Crystal record: Fr2NaInF6 (Fm-3m)

The starting structure is a guess, made by putting other elements into another crystal's structure, with its cell estimated from like compounds, by learned potentials and a fit to DFT's volumes.

We optimised the atoms and lattice with plane-wave HSE06 in our DFT code, keeping the symmetry. We then ran r2SCAN+SOC (our DFT code) on the result. For comparison we relaxed it with r2SCAN (our DFT code).

Computing times, on virtual CPUs of a shared AMD EPYC server
Method | k-points | One run
HSE06 (our DFT code) | 5×5×5 | 38 s on 4 CPUs
HSE06 (VASP) | 3×3×3 | not given
r2SCAN (our DFT code) | 5×5×5 | 23 s on 1 CPU
r2SCAN+SOC (our DFT code) | 5×5×5 | 47 s on 1 CPU
SCAN+rVV10 (VASP) | 5×5×5 | not given
HISS (our DFT code) | 3×3×3 | 60 s on 1 CPU
One run is the wall time to compute the 10-atom cell from scratch, at fixed geometry with those k-points, plus any analysis of its bands, orbitals and charges, which differs between methods. Semilocal runs correct the energies, forces and stresses of HSE06 (VASP) and HISS (our DFT code) for a coarse k-mesh, and a single run's time leaves them out.

Property | Method and value
Band gap (eV) | HSE06 gives 7.27, r2SCAN gives 6.08, r2SCAN+SOC gives 5.62
Formation energy (eV/atom) | HSE06 gives −2.802, r2SCAN gives −2.974
Volume per atom (Å³) | HSE06 gives 18.80, r2SCAN gives 18.31
Harmonic-mean electron mass (m_e) | r2SCAN gives 0.474, r2SCAN+SOC gives 0.467

In HSE06 the gap is direct; the valence edge is mainly F p and Fr p.

At 0 K, PBEsol in our DFT code finds no imaginary vibration at the zone centre, though the machine-learned potential PET-MAD-S 1.6 finds it unstable, with imaginary vibration at the zone centre (down to 30i cm⁻¹).

The crystal is cubic (Fm-3m). Its primitive cell in JSON:
{"lattice_angstrom": [[0.0, 4.5465, 4.5465], [4.5465, 0.0, 4.5465], [4.5465, 4.5465, 0.0]], "species": ["F", "F", "F", "F", "F", "F", "Na", "In", "Fr", "Fr"], "fractional": [[0.7307, 0.2693, 0.2693], [0.2693, 0.7307, 0.7307], [0.2693, 0.7307, 0.2693], [0.7307, 0.2693, 0.7307], [0.2693, 0.2693, 0.7307], [0.7307, 0.7307, 0.2693], [0.0, 0.0, 0.0], [0.5, 0.5, 0.5], [0.25, 0.25, 0.25], [0.75, 0.75, 0.75]]}